Relaxed surfaces of Zr2B (I4/m)

Miller indices refer to the conventional cell with roughly a = 6.2 Å, c = 5.2 Å. A slab's termination, or an adsorbate's site, needn't be the most stable one. Unless it was free, the lattice is the bulk crystal's, which may come from another functional.

A (100) slab (6 B and 12 Zr atoms), relaxed in r2SCAN with the first 6 atoms held:
18
Lattice="5.2457 0 0 0 6.1394 0 0 0 23.3133" pbc="T T F"
Zr 2.623 0.946 10.57
Zr 0 5.053 10.711
B 1.724 3.07 11.657
B 3.521 3.07 11.657
Zr 0 1.087 12.602
Zr 2.623 5.194 12.744
Zr 0 4.473 7.507
Zr 2.623 1.22 7.677
B 0.924 0.017 8.809
B 4.321 0.017 8.809
Zr 2.623 4.122 9.333
Zr 0 2.191 9.569
Zr 0 3.949 13.745
Zr 2.623 2.017 13.98
B 0.924 6.123 14.504
B 4.321 6.123 14.504
Zr 2.623 4.919 15.636
Zr 0 1.666 15.806

A (100) slab (6 B and 12 Zr atoms), relaxed in r2SCAN with the first 10 atoms held:
18
Lattice="5.2457 0 0 0 6.1394 0 0 0 23.3133" pbc="T T F"
Zr 0 4.473 6.257
Zr 2.623 1.22 6.427
B 0.924 0.017 7.559
B 4.321 0.017 7.559
Zr 2.623 4.122 8.083
Zr 0 2.191 8.319
Zr 2.623 0.946 9.32
Zr 0 5.053 9.461
B 1.724 3.07 10.407
B 3.521 3.07 10.407
Zr 0 1.292 11.216
Zr 2.623 5.205 11.403
Zr 0 4.055 12.522
Zr 2.623 2.092 12.688
B 0.93 0.108 13.096
B 4.316 0.108 13.096
Zr 2.623 5.101 14.297
Zr 0 1.704 14.486

A (100) slab with O added as an adsorbate (6 B, 1 O and 12 Zr atoms), relaxed in r2SCAN with the first 10 atoms held:
19
Lattice="5.2457 0 0 0 6.1394 0 0 0 23.3133" pbc="T T F"
Zr 0 4.473 6.257
Zr 2.623 1.22 6.427
B 0.924 0.017 7.559
B 4.321 0.017 7.559
Zr 2.623 4.122 8.083
Zr 0 2.191 8.319
Zr 2.623 0.946 9.32
Zr 0 5.053 9.461
B 1.724 3.07 10.407
B 3.521 3.07 10.407
Zr 0.015 1.264 11.192
Zr 2.614 5.213 11.362
Zr 5.24 4.049 12.56
Zr 2.615 2.079 12.726
B 4.287 0.109 13.021
B 0.952 0.078 13.095
O 3.936 3.255 14.178
Zr 2.735 5.039 14.256
Zr 5.174 1.604 14.519
